Relaxed structures from a DFT study of a Si vacancy near the interface of SiO2 on Si(110)

They can include metastable forms and reference structures, such as a clean host or a free molecule. Learned potentials proposed many of the starting structures, and made any amorphous part.

A periodic cell (H6O73Si151, charge -3, net moment 1 μB), relaxed in r2SCAN:
230
Lattice="10.8886 0 0 0 11.5491 0 -0.1241 0.8352 31.0585" pbc="T T T"
Si 1.477 4.099 0.544
Si 1.471 0.329 0.648
Si 7.892 2.161 0.644
Si 2.823 6.045 0.708
Si 7.925 6.088 0.663
Si 1.405 7.904 0.704
Si 2.69 9.875 0.743
Si 6.586 0.218 0.839
Si 2.874 2.211 0.784
Si 8.029 9.932 0.832
Si 6.641 4.139 0.878
Si 6.652 8.042 0.886
Si 10.869 0.306 2.522
Si 9.458 2.205 2.461
Si -0.004 4.12 2.453
Si 9.48 6.047 2.477
Si 10.848 7.965 2.576
Si 9.499 9.917 2.645
Si 4.034 6.04 2.722
Si 3.959 9.893 2.728
Si 5.321 0.258 2.782
Si 4.019 2.216 2.805
Si 5.379 4.123 2.822
Si 5.35 7.997 2.805
Si 1.265 0.294 4.533
Si 8.151 2.203 4.487
Si 1.259 4.135 4.491
Si 8.154 6.05 4.494
Si 6.787 0.281 4.601
Si 2.608 2.215 4.637
Si 6.809 4.131 4.648
Si 2.621 6.049 4.585
Si 1.268 7.971 4.555
Si 6.799 7.98 4.63
Si 2.6 9.905 4.616
Si 8.146 9.908 4.584
Si 5.399 0.287 6.511
Si 10.832 0.288 6.491
Si 4.029 2.221 6.518
Si 9.465 2.212 6.464
Si 5.413 4.136 6.55
Si 10.826 4.136 6.451
Si 4.029 6.058 6.487
Si 9.463 6.061 6.47
Si 5.401 7.981 6.528
Si 10.832 7.977 6.505
Si 4.022 9.913 6.508
Si 9.477 9.912 6.519
Si 1.323 0.294 8.417
Si 6.747 0.292 8.439
Si 2.681 2.217 8.435
Si 8.107 2.214 8.412
Si 1.315 4.14 8.377
Si 2.684 6.056 8.415
Si 8.104 6.064 8.416
Si 1.325 7.983 8.425
Si 2.679 9.911 8.448
Si 8.106 9.914 8.434
Si 6.75 4.141 8.49
Si 6.747 7.993 8.459
Si 10.844 0.295 10.345
Si 9.472 2.218 10.345
Si 10.838 4.143 10.303
Si 4.041 6.059 10.344
Si 9.47 6.065 10.348
Si 9.492 9.912 10.337
Si 5.395 0.29 10.366
Si 4.036 2.223 10.358
Si 5.413 4.139 10.445
Si -0.042 7.984 10.352
Si 5.4 7.991 10.395
Si 4.025 9.913 10.392
Si 1.3 4.151 12.231
Si 2.664 2.219 12.259
Si 8.123 2.231 12.297
Si 8.122 6.046 12.299
Si 2.68 6.07 12.251
Si 1.299 7.975 12.297
Si 6.784 7.995 12.314
Si 2.656 9.916 12.327
Si 8.153 9.911 12.268
Si 6.789 11.833 12.266
Si 1.297 11.852 12.288
Si 6.734 4.14 12.427
Si 4.095 2.238 14.113
Si 4.102 6.053 14.122
Si 10.822 4.137 14.153
Si 10.823 7.942 14.238
Si 5.417 7.998 14.241
Si 4.061 9.927 14.242
Si 9.525 9.905 14.193
Si 5.427 11.857 14.177
Si 10.827 11.877 14.231
Si 9.425 2.246 14.271
Si 9.392 6.027 14.29
Si 5.461 4.135 14.46
Si 1.522 4.117 15.888
Si 2.761 6.084 16.018
Si 2.834 2.177 16.063
Si 1.343 7.982 16.142
Si 8.106 9.911 16.056
Si 1.361 11.878 16.125
Si 6.854 11.863 16.06
Si 8.046 2.364 16.215
Si 7.886 5.923 16.182
Si 6.736 8.009 16.217
Si 2.69 9.921 16.184
Si 6.236 4.14 16.972
Si 4.56 2.394 17.668
Si 4.396 5.776 17.672
Si 0.243 4.228 17.765
Si 9.564 5.983 17.809
Si 9.702 2.358 17.954
Si 10.728 8.01 17.966
Si 9.454 9.996 17.955
Si 5.49 11.809 17.952
Si -0.014 11.859 18.044
Si 5.252 7.916 18.112
Si 4.014 9.992 18.169
O 6.775 4.163 18.655
H 3.94 2.763 18.976
O 3.683 5.297 19.112
O 1.153 4.418 19.156
O 8.922 5.56 19.298
O 6.45 11.715 19.316
O 8.927 2.806 19.365
O 8.563 10.071 19.365
O 0.884 11.641 19.427
Si 8.084 4.188 19.578
O 6.037 7.632 19.58
O 3.16 10.313 19.581
Si 2.304 5.242 19.934
Si 0.609 7.829 20.147
Si 7.433 10.829 20.222
O 1.824 6.749 20.288
Si 1.779 10.67 20.351
O 1.065 9.276 20.756
H 10.384 7.403 21.018
Si 6.071 8.177 21.079
O 6.65 9.687 21.077
O 7.875 4.235 21.19
O 8.08 11.843 21.317
O 2.547 4.501 21.362
O 4.601 8.246 21.786
O 1.91 11.426 21.784
O 6.921 7.199 22.087
O 4.949 3.931 22.337
O 3.068 2.085 22.36
Si 3.347 3.677 22.455
Si 8.563 4.565 22.597
Si 7.677 0.77 22.797
O 6.597 1.96 22.828
O 9.106 6.096 22.77
Si 2.041 0.987 22.938
O 9.798 3.604 22.998
Si 8.057 7.239 23.249
O 0.663 1.713 23.399
Si 6.048 3.365 23.386
Si 4.431 8.344 23.385
O 8.409 8.832 23.419
O 9.009 1.165 23.61
O 7.319 4.333 23.635
O 6.969 11.11 23.574
O 3.231 9.337 23.772
Si 10.131 2.287 23.883
H 0.387 9.631 23.92
O 2.902 4.067 23.984
O 4.054 6.879 23.987
O 5.813 8.869 24.066
Si 7.221 9.662 24.192
O 2.613 11.801 24.275
O 0.802 9.879 24.749
O 5.272 3.228 24.817
O 7.779 6.851 24.823
Si 2.374 10.274 24.773
Si 3.825 3.79 25.294
O 10.064 2.632 25.479
Si 3.54 6.691 25.514
O 1.938 6.937 25.611
O 7.614 9.884 25.748
O 10.22 7.181 25.936
O 9 4.916 26.142
O 3.946 5.221 26.057
Si 8.744 6.508 26.08
O 3.157 2.69 26.258
O 2.852 10.063 26.31
H 6.689 12.214 26.269
O 4.287 7.827 26.377
Si 9.422 3.468 26.711
Si 0.752 7.067 26.701
Si 6.779 10.843 26.771
O 5.314 10.224 26.936
Si 4.042 9.269 27.071
O 8.109 2.804 27.407
O 8.051 7.07 27.426
O 1.325 1.316 27.594
Si 2.601 2.297 27.713
O 0.824 5.79 27.674
O 1.01 8.322 27.674
O 10.461 3.593 27.951
O 7.467 10.832 28.232
O 9.833 12.016 28.371
O 2.146 3.655 28.473
O 9.679 9.413 28.515
O 3.72 1.514 28.586
Si 0.758 4.482 28.595
O 3.833 8.914 28.636
O 7.349 4.96 28.696
Si 7.431 3.361 28.779
Si 7.364 6.559 28.795
Si 0.51 12.126 28.777
O 5.907 2.844 28.856
O 5.848 7.133 28.876
Si 0.358 9.179 28.863
O 1.097 10.621 28.926
Si 8.912 10.785 28.909
Si 4.768 2.067 29.693
Si 4.714 7.998 29.655
O 8.28 2.93 30.099
O 0.518 4.859 30.148
O 8.244 6.991 30.095
O 0.639 1.333 30.2
O 0.478 8.502 30.318
O 3.704 7.007 30.438
O 5.479 0.893 30.544
O 8.816 10.868 30.509
O 3.957 3.041 30.692
O 5.48 8.995 30.661
H 3.503 10.715 30.654
H 5.55 5.034 30.809

A periodic cell (H6O73Si151, charge -3, net moment 1 μB), relaxed in r2SCAN:
230
Lattice="10.8886 0 0 0 11.5491 0 -0.1241 0.8352 31.0585" pbc="T T T"
Si 1.531 4.103 0.543
Si 1.513 0.326 0.632
Si 7.936 2.163 0.633
Si 7.971 6.088 0.643
Si 2.873 6.05 0.698
Si 1.446 7.905 0.695
Si 2.734 9.875 0.728
Si 6.633 0.218 0.838
Si 2.918 2.206 0.772
Si 8.075 9.934 0.821
Si 6.682 4.141 0.857
Si 6.699 8.042 0.868
Si 9.502 2.205 2.445
Si 0.039 4.121 2.444
Si 0.02 0.305 2.503
Si 9.522 6.047 2.461
Si 0.001 7.964 2.566
Si 9.54 9.916 2.637
Si 4.074 6.046 2.716
Si 3.999 9.891 2.715
Si 5.358 0.258 2.773
Si 4.057 2.215 2.796
Si 5.414 4.125 2.795
Si 5.394 7.999 2.787
Si 1.296 0.287 4.518
Si 8.183 2.197 4.46
Si 1.29 4.13 4.49
Si 8.186 6.044 4.472
Si 6.817 0.276 4.595
Si 2.639 2.209 4.626
Si 6.839 4.124 4.62
Si 2.652 6.046 4.576
Si 1.298 7.968 4.551
Si 6.829 7.972 4.621
Si 2.635 9.899 4.599
Si 8.176 9.902 4.572
Si 9.487 2.198 6.437
Si 10.847 4.122 6.448
Si 5.42 0.271 6.503
Si 10.851 0.273 6.469
Si 4.048 2.203 6.513
Si 5.431 4.12 6.512
Si 4.047 6.04 6.486
Si 9.488 6.049 6.45
Si 5.421 7.963 6.515
Si 10.851 7.967 6.494
Si 4.046 9.895 6.498
Si 9.493 9.898 6.513
Si 1.335 0.269 8.397
Si 6.757 0.272 8.438
Si 2.689 2.195 8.428
Si 8.126 2.191 8.377
Si 1.323 4.118 8.391
Si 6.769 4.121 8.44
Si 2.69 6.036 8.414
Si 8.124 6.047 8.388
Si 1.334 7.966 8.419
Si 2.694 9.888 8.432
Si 8.114 9.892 8.427
Si 6.756 7.965 8.454
Si 9.486 2.191 10.304
Si 10.844 4.118 10.319
Si 9.49 6.052 10.318
Si 9.493 9.893 10.338
Si -0.033 11.817 10.322
Si 4.036 2.197 10.357
Si 5.408 4.117 10.366
Si 4.023 6.029 10.359
Si -0.023 7.976 10.354
Si 5.397 7.96 10.388
Si 4.04 9.889 10.372
Si 5.396 11.813 10.363
Si 8.131 2.172 12.232
Si 8.129 6.043 12.247
Si 2.669 2.197 12.273
Si 1.245 4.084 12.301
Si 6.771 4.112 12.288
Si 2.638 6.027 12.272
Si 1.341 7.99 12.295
Si 6.778 7.985 12.308
Si 2.721 9.924 12.331
Si 8.147 9.903 12.272
Si 1.323 11.819 12.259
Si 6.76 11.816 12.275
Si 4.106 2.182 14.133
Si 4.07 6.1 14.147
Si 10.684 3.967 14.223
Si 5.396 4.148 14.215
Si 9.474 6.012 14.182
Si -0.033 7.937 14.223
Si 5.407 8.043 14.245
Si 9.511 9.863 14.205
Si -0.052 11.805 14.168
Si 5.626 0.401 14.338
Si 9.248 1.997 14.29
Si 4.138 10.03 14.265
Si 1.414 4.069 15.951
Si 2.672 6.049 16.018
Si 7.986 6.026 16.005
Si 7.52 1.083 16.069
Si 2.773 2.161 16.055
Si 6.81 3.955 16.068
Si 8.097 10.169 16.059
Si 1.311 11.855 16.105
Si 1.324 7.99 16.175
Si 6.759 8.114 16.192
Si 2.712 9.943 16.175
Si 9.425 2.152 17.793
Si 0.062 4.057 17.8
Si 9.479 5.888 17.773
Si 5.777 12.016 17.826
Si 3.999 6.03 17.945
Si 9.461 9.957 17.935
Si 4.17 2.216 17.967
Si 5.437 4.184 17.957
Si 10.66 7.924 17.995
Si 4.189 10.151 18.048
Si 5.286 8.006 18.102
Si -0.017 11.814 18.079
O 8.513 2.718 19.081
O 8.613 5.487 19.143
H 3.306 2.123 19.187
O 0.893 4.256 19.264
O 2.999 5.929 19.265
O 8.552 10.075 19.342
O 6.485 11.777 19.328
O 6.335 4.184 19.375
O 0.962 11.566 19.403
O 3.405 10.555 19.487
O 6.072 7.691 19.563
Si 7.923 4.11 19.651
Si 1.819 5.266 20.132
Si 0.418 7.945 20.235
Si 7.462 10.864 20.214
Si 1.979 10.667 20.269
O 1.472 9.154 20.552
O 0.976 6.497 20.77
Si 6.103 8.22 21.07
H 10.098 8.209 21.052
O 6.664 9.736 21.084
O 8.261 4.059 21.228
O 8.131 11.864 21.315
O 2.456 4.45 21.386
O 2.018 11.382 21.737
O 4.629 8.26 21.775
O 6.958 7.228 22.067
O 4.926 3.963 22.316
O 3.092 2.069 22.367
Si 3.327 3.667 22.458
Si 8.709 4.574 22.66
O 9.162 6.14 22.744
Si 7.698 0.82 22.776
O 6.586 1.988 22.77
Si 2.078 0.936 22.906
O 9.956 3.713 23.214
Si 8.092 7.259 23.232
Si 6.065 3.403 23.334
O 0.684 1.648 23.367
Si 4.457 8.346 23.374
O 8.425 8.85 23.43
O 9 1.285 23.595
O 7.353 4.362 23.558
O 7.017 11.157 23.577
O 3.216 9.279 23.779
Si 10.209 2.286 23.935
O 2.912 4.054 23.997
O 4.12 6.869 23.98
O 5.825 8.915 24.048
Si 7.24 9.699 24.181
O 2.646 11.774 24.261
H 0.414 9.142 24.499
O 0.786 10.014 24.645
O 5.32 3.274 24.785
O 7.835 6.832 24.806
Si 2.382 10.257 24.761
Si 3.866 3.793 25.287
Si 3.595 6.698 25.505
O 10.16 2.548 25.55
O 1.992 6.976 25.604
O 7.624 9.903 25.743
O 10.284 7.165 25.908
O 9.083 4.884 26.117
O 3.967 5.223 26.056
Si 8.805 6.477 26.055
O 3.235 2.68 26.262
O 2.875 10.028 26.296
H 6.705 12.236 26.27
O 4.355 7.827 26.365
Si 9.485 3.438 26.725
Si 0.806 7.039 26.702
Si 6.798 10.865 26.769
O 5.333 10.248 26.944
Si 4.08 9.265 27.061
O 8.152 2.796 27.401
O 8.122 7.04 27.406
O 1.381 1.3 27.577
O 0.895 5.746 27.639
Si 2.659 2.277 27.706
O 1.025 8.291 27.684
O 10.496 3.584 27.986
O 7.5 10.852 28.224
O 9.879 12.015 28.352
O 2.196 3.629 28.475
O 9.705 9.415 28.506
O 3.767 1.491 28.589
Si 0.815 4.463 28.599
O 3.868 8.897 28.623
O 7.383 4.952 28.681
O 5.946 2.835 28.843
Si 7.469 3.354 28.769
Si 7.416 6.551 28.775
Si 0.557 12.116 28.758
O 5.904 7.138 28.853
Si 0.379 9.171 28.862
O 1.132 10.606 28.907
Si 8.947 10.796 28.896
Si 4.764 7.994 29.64
Si 4.815 2.057 29.688
O 8.319 2.926 30.088
O 0.582 4.876 30.14
O 8.296 6.983 30.076
O 0.687 1.325 30.18
O 0.498 8.505 30.321
O 3.762 7.001 30.432
O 5.53 0.889 30.542
O 8.858 10.883 30.496
O 5.529 8.997 30.641
H 3.544 10.713 30.636
O 4.005 3.036 30.684
H 5.602 5.032 30.779

A periodic cell (H6O73Si151, charge -3, net moment 1 μB), relaxed in r2SCAN:
230
Lattice="10.8886 0 0 0 11.5491 0 -0.1241 0.8352 31.0585" pbc="T T T"
Si 1.498 0.33 0.642
Si 1.518 4.106 0.556
Si 7.962 6.097 0.635
Si 7.922 2.177 0.667
Si 2.864 6.056 0.704
Si 1.437 7.908 0.707
Si 2.719 9.881 0.748
Si 2.902 2.21 0.796
Si 8.064 9.945 0.828
Si 6.625 0.23 0.869
Si 6.666 4.154 0.87
Si 6.688 8.051 0.871
Si 0.002 0.318 2.518
Si 9.483 2.218 2.479
Si 0.02 4.133 2.459
Si 9.504 6.06 2.464
Si 10.875 7.975 2.574
Si 9.526 9.926 2.644
Si 4.057 6.058 2.728
Si 3.982 9.904 2.736
Si 5.342 0.274 2.798
Si 4.04 2.23 2.818
Si 5.398 4.138 2.809
Si 5.378 8.012 2.793
Si 1.271 0.312 4.543
Si 8.174 2.22 4.513
Si 1.267 4.151 4.516
Si 8.167 6.063 4.486
Si 6.805 0.298 4.615
Si 2.618 2.232 4.647
Si 6.822 4.142 4.635
Si 2.633 6.066 4.591
Si 1.279 7.988 4.56
Si 6.809 7.993 4.631
Si 2.614 9.923 4.619
Si 8.162 9.922 4.58
Si 5.409 0.307 6.524
Si 10.827 0.311 6.504
Si 4.031 2.232 6.53
Si 9.461 2.234 6.514
Si 5.413 4.15 6.524
Si 10.829 4.152 6.477
Si 4.029 6.069 6.503
Si 9.464 6.077 6.464
Si 5.4 7.998 6.529
Si 10.83 7.996 6.505
Si 4.028 9.936 6.519
Si 9.475 9.93 6.53
Si 1.303 0.316 8.441
Si 2.671 2.231 8.447
Si 1.298 4.148 8.417
Si 2.667 6.071 8.43
Si 8.097 6.083 8.399
Si 1.321 8.007 8.424
Si 8.099 9.933 8.449
Si 6.745 0.316 8.46
Si 8.119 2.232 8.488
Si 6.747 4.151 8.451
Si 6.732 8.011 8.471
Si 2.672 9.939 8.455
Si 9.479 6.081 10.316
Si 10.842 8.008 10.345
Si 5.39 0.319 10.385
Si 10.822 0.33 10.379
Si 4.009 2.235 10.38
Si 10.817 4.137 10.355
Si 5.384 4.157 10.367
Si 4.008 6.072 10.368
Si 5.364 8.016 10.405
Si 9.486 9.937 10.354
Si 4.003 9.957 10.405
Si 9.426 2.229 10.488
Si 8.131 6.077 12.244
Si 6.779 0.33 12.284
Si 2.623 2.232 12.29
Si 1.216 4.129 12.333
Si 6.774 4.139 12.257
Si 2.624 6.054 12.282
Si 1.318 8.019 12.275
Si 6.79 8.024 12.291
Si 2.616 9.982 12.332
Si 8.144 9.953 12.284
Si 1.194 0.356 12.375
Si 8.146 2.241 12.549
Si 4.089 2.202 14.13
Si 4.092 6.099 14.128
Si 9.522 6.101 14.149
Si 5.422 4.15 14.168
Si -0.034 8.031 14.196
Si 5.411 8.028 14.204
Si 4.04 9.941 14.219
Si 9.501 9.957 14.223
Si 5.439 11.835 14.205
Si 10.667 0.468 14.341
Si 10.699 4.043 14.277
Si 9.048 2.319 15.06
Si 7.033 3.961 15.863
Si 1.507 4.156 15.917
Si 6.982 0.494 15.967
Si 2.748 6.101 16.021
Si 8.04 6.069 15.958
Si 2.779 2.187 16.055
Si 1.329 7.997 16.137
Si 8.023 9.958 16.052
Si 1.353 11.852 16.094
Si 6.703 8.017 16.187
Si 2.699 9.917 16.165
Si 9.75 2.367 17.543
Si 9.528 5.947 17.734
Si 5.622 4.056 17.803
Si 0.24 4.226 17.799
Si 4.214 2.187 17.927
Si 4.134 5.921 17.891
Si 10.677 7.987 17.943
Si 9.429 9.998 17.908
Si 5.577 11.813 17.866
Si -0.025 11.863 17.982
Si 5.268 7.945 18.118
Si 4.043 10.026 18.116
O 8.544 2.776 18.646
O 8.681 5.498 19.104
H 3.387 2.262 19.175
O 6.434 4.124 19.275
O 0.988 4.37 19.29
O 3.282 5.71 19.302
O 6.468 11.682 19.275
O 8.601 10.078 19.359
O 0.825 11.681 19.409
Si 8.032 4.063 19.495
O 3.157 10.395 19.497
O 6.092 7.662 19.557
Si 1.979 5.311 20.149
Si 0.355 7.936 20.193
Si 7.458 10.829 20.201
Si 1.773 10.712 20.288
O 1.23 6.643 20.674
O 1.093 9.3 20.676
H 9.964 7.886 20.933
O 8.443 3.882 21.061
Si 6.11 8.179 21.067
O 6.691 9.689 21.081
O 8.088 11.874 21.28
O 2.429 4.508 21.481
O 1.945 11.438 21.73
O 4.633 8.229 21.765
O 6.945 7.168 22.053
O 4.906 3.932 22.296
O 3.049 2.085 22.381
Si 3.312 3.672 22.498
Si 8.749 4.494 22.512
O 9.163 6.071 22.613
Si 7.674 0.783 22.763
O 6.527 1.916 22.78
Si 2.051 0.946 22.93
O 9.963 3.684 23.199
Si 8.113 7.174 23.183
Si 6.058 3.369 23.29
O 0.666 1.627 23.432
O 7.364 4.317 23.362
Si 4.466 8.312 23.367
O 8.447 8.767 23.402
O 8.971 1.279 23.57
O 7.054 11.084 23.551
O 3.241 9.269 23.768
Si 10.178 2.267 23.949
O 2.94 4.042 24.048
O 4.11 6.843 23.98
O 5.849 8.857 24.031
Si 7.272 9.625 24.158
O 2.664 11.761 24.249
H 0.455 9.127 24.389
O 0.807 9.984 24.634
Si 2.402 10.243 24.748
O 5.377 3.312 24.776
O 7.874 6.733 24.752
Si 3.921 3.791 25.318
Si 3.603 6.684 25.515
O 10.109 2.514 25.562
O 1.999 6.946 25.621
O 7.648 9.837 25.722
O 10.283 7.131 25.906
Si 8.807 6.437 26.045
O 9.075 4.848 26.142
O 4.004 5.222 26.084
H 6.755 12.189 26.196
O 3.317 2.662 26.292
O 2.889 10.027 26.286
O 4.363 7.826 26.354
Si 0.802 7.022 26.708
Si 6.83 10.829 26.729
Si 9.47 3.405 26.754
O 5.354 10.237 26.916
Si 4.095 9.264 27.05
O 8.139 2.774 27.44
O 8.095 7.022 27.375
O 1.398 1.297 27.57
Si 2.68 2.268 27.717
O 0.875 5.734 27.653
O 1.018 8.283 27.681
O 10.503 3.551 27.995
O 7.518 10.846 28.189
O 9.891 12.014 28.351
O 2.204 3.628 28.464
O 9.708 9.415 28.516
O 3.76 1.475 28.625
Si 0.814 4.444 28.605
O 3.875 8.905 28.613
O 7.373 4.95 28.683
Si 7.454 3.353 28.798
Si 7.403 6.55 28.763
O 5.893 7.139 28.848
Si 0.571 12.113 28.753
O 5.929 2.84 28.873
Si 0.385 9.168 28.862
O 1.142 10.602 28.898
Si 8.95 10.799 28.893
Si 4.759 8 29.639
Si 4.804 2.055 29.72
O 8.305 2.938 30.119
O 0.583 4.856 30.146
O 8.281 6.989 30.063
O 0.7 1.323 30.175
O 0.505 8.507 30.323
O 3.75 7.016 30.434
O 8.829 10.898 30.49
O 5.524 0.891 30.572
O 5.524 9.004 30.637
O 3.989 3.036 30.709
H 3.532 10.72 30.658
H 5.59 5.035 30.788

A periodic cell (H6O73Si151, charge -2), relaxed in r2SCAN:
230
Lattice="10.8886 0 0 0 11.5491 0 -0.1241 0.8352 31.0585" pbc="T T T"
Si 1.513 4.102 0.547
Si 1.494 0.328 0.635
Si 7.956 6.098 0.629
Si 7.919 2.174 0.665
Si 2.858 6.056 0.699
Si 1.431 7.909 0.687
Si 2.717 9.881 0.739
Si 2.9 2.211 0.794
Si 8.061 9.942 0.816
Si 6.618 0.224 0.868
Si 6.663 4.151 0.861
Si 6.678 8.048 0.865
Si -0.001 0.316 2.517
Si 9.485 2.218 2.481
Si 0.016 4.133 2.455
Si 9.5 6.057 2.461
Si 10.87 7.974 2.564
Si 9.525 9.925 2.638
Si 4.052 6.056 2.724
Si 3.978 9.902 2.731
Si 5.335 0.269 2.798
Si 4.037 2.227 2.818
Si 5.393 4.139 2.802
Si 5.371 8.009 2.79
Si 1.266 0.305 4.546
Si 8.171 2.217 4.515
Si 1.258 4.148 4.512
Si 8.169 6.064 4.483
Si 6.798 0.293 4.618
Si 2.616 2.228 4.649
Si 6.815 4.142 4.628
Si 2.633 6.063 4.59
Si 1.274 7.986 4.558
Si 6.803 7.991 4.628
Si 2.616 9.921 4.619
Si 8.162 9.92 4.584
Si 5.406 0.305 6.525
Si 10.826 0.304 6.507
Si 4.03 2.228 6.531
Si 9.463 2.222 6.512
Si 5.411 4.146 6.522
Si 10.821 4.149 6.477
Si 4.029 6.064 6.502
Si 9.465 6.077 6.466
Si 5.396 7.996 6.529
Si 10.829 7.995 6.503
Si 4.027 9.93 6.519
Si 9.474 9.923 6.531
Si 1.302 0.312 8.444
Si 2.673 2.23 8.45
Si 1.296 4.145 8.419
Si 2.67 6.07 8.432
Si 8.096 6.08 8.405
Si 1.319 8.002 8.422
Si 6.742 0.31 8.461
Si 8.117 2.229 8.486
Si 6.743 4.146 8.452
Si 6.724 8.004 8.473
Si 2.674 9.936 8.458
Si 8.098 9.927 8.45
Si 9.482 6.078 10.317
Si 10.843 8.005 10.348
Si 5.389 0.316 10.387
Si 10.821 0.329 10.383
Si 4.009 2.232 10.384
Si 10.819 4.135 10.357
Si 5.382 4.155 10.368
Si 4.007 6.068 10.373
Si 5.361 8.013 10.411
Si 9.488 9.934 10.357
Si 4.002 9.957 10.411
Si 9.427 2.231 10.488
Si 8.134 6.075 12.245
Si 2.623 2.229 12.295
Si 1.213 4.124 12.338
Si 6.777 4.135 12.253
Si 2.625 6.049 12.29
Si 1.322 8.017 12.279
Si 6.794 8.022 12.293
Si 2.615 9.984 12.339
Si 8.146 9.951 12.286
Si 6.782 11.877 12.283
Si 1.188 0.358 12.382
Si 8.148 2.24 12.546
Si 4.092 2.199 14.132
Si 4.099 6.095 14.131
Si 9.529 6.103 14.149
Si 5.427 4.144 14.163
Si -0.028 8.032 14.198
Si 5.414 8.025 14.204
Si 4.043 9.938 14.222
Si 9.503 9.955 14.225
Si 5.442 11.833 14.203
Si 10.696 4.042 14.287
Si 10.659 0.469 14.354
Si 9.041 2.322 15.089
Si 7.048 3.961 15.852
Si 1.512 4.155 15.919
Si 6.983 0.484 15.967
Si 2.753 6.099 16.021
Si 8.049 6.072 15.957
Si 2.784 2.186 16.058
Si 1.335 7.996 16.137
Si 8.028 9.95 16.053
Si 1.357 11.852 16.098
Si 6.702 8.014 16.188
Si 2.703 9.917 16.167
Si 9.758 2.368 17.556
Si 9.536 5.949 17.737
Si 5.638 4.045 17.799
Si 0.248 4.228 17.803
Si 4.221 2.184 17.928
Si 4.148 5.913 17.883
Si 10.686 7.988 17.942
Si 9.434 9.994 17.909
Si 5.581 11.809 17.874
Si -0.021 11.861 17.986
Si 5.273 7.94 18.122
Si 4.044 10.02 18.124
O 8.549 2.779 18.648
O 8.684 5.502 19.101
H 3.396 2.269 19.175
O 6.441 4.123 19.27
O 0.998 4.371 19.29
O 3.304 5.682 19.292
O 6.482 11.683 19.271
O 8.608 10.072 19.358
O 0.827 11.678 19.411
Si 8.039 4.067 19.5
O 3.149 10.381 19.501
O 6.106 7.658 19.551
Si 1.999 5.304 20.146
Si 0.364 7.927 20.193
Si 7.467 10.826 20.202
Si 1.769 10.707 20.295
O 1.263 6.648 20.659
O 1.075 9.303 20.693
H 9.972 7.853 20.925
O 8.452 3.888 21.062
Si 6.126 8.172 21.064
O 6.694 9.687 21.074
O 8.103 11.867 21.279
O 2.442 4.504 21.479
O 1.933 11.429 21.74
O 4.65 8.212 21.761
O 6.974 7.168 22.041
O 4.919 3.925 22.293
O 3.057 2.081 22.371
Si 3.325 3.667 22.497
Si 8.759 4.494 22.517
O 9.181 6.067 22.622
Si 7.686 0.776 22.763
O 6.545 1.914 22.774
Si 2.062 0.948 22.932
O 9.969 3.673 23.198
Si 8.131 7.176 23.183
Si 6.071 3.364 23.288
O 0.674 1.619 23.439
O 7.373 4.316 23.364
Si 4.484 8.304 23.364
O 8.467 8.77 23.4
O 7.059 11.076 23.546
O 8.986 1.259 23.573
O 3.278 9.287 23.755
H 0.435 9.569 23.903
Si 10.184 2.261 23.952
O 2.953 4.032 24.047
O 4.115 6.84 23.979
O 5.87 8.838 24.028
Si 7.284 9.62 24.158
O 2.669 11.75 24.243
O 7.872 6.737 24.748
O 0.848 9.835 24.727
Si 2.42 10.229 24.749
O 5.389 3.296 24.774
Si 3.937 3.785 25.316
Si 3.609 6.673 25.512
O 10.11 2.509 25.564
O 2.007 6.913 25.622
O 7.654 9.841 25.723
O 10.275 7.11 25.912
Si 8.801 6.43 26.041
O 9.049 4.837 26.138
O 4.03 5.215 26.08
H 6.739 12.186 26.191
O 3.326 2.66 26.293
O 2.894 10.033 26.29
O 4.361 7.821 26.355
Si 0.802 7.032 26.69
Si 6.826 10.828 26.725
Si 9.466 3.403 26.75
O 5.359 10.222 26.928
Si 4.093 9.257 27.049
O 8.143 2.763 27.448
O 8.082 7.014 27.372
O 1.398 1.304 27.57
Si 2.679 2.276 27.713
O 0.872 5.761 27.672
O 1.024 8.297 27.66
O 10.502 3.561 27.99
O 7.517 10.857 28.187
O 9.892 12.02 28.355
O 2.202 3.636 28.461
O 9.708 9.419 28.512
O 3.754 1.481 28.631
Si 0.812 4.457 28.595
O 3.869 8.897 28.614
O 7.393 4.944 28.712
Si 0.571 12.118 28.749
Si 7.461 3.346 28.801
Si 7.404 6.545 28.761
Si 0.388 9.172 28.842
O 5.933 2.845 28.883
O 5.888 7.121 28.859
O 1.142 10.607 28.904
Si 8.95 10.802 28.884
Si 4.754 7.991 29.633
Si 4.802 2.059 29.718
O 8.305 2.917 30.128
O 0.577 4.849 30.147
O 8.277 6.999 30.065
O 0.7 1.327 30.176
O 0.508 8.504 30.306
O 3.747 7.011 30.44
O 8.826 10.895 30.486
O 5.52 0.896 30.576
O 5.519 8.998 30.635
O 3.988 3.038 30.715
H 3.532 10.716 30.652
H 5.584 5.032 30.783
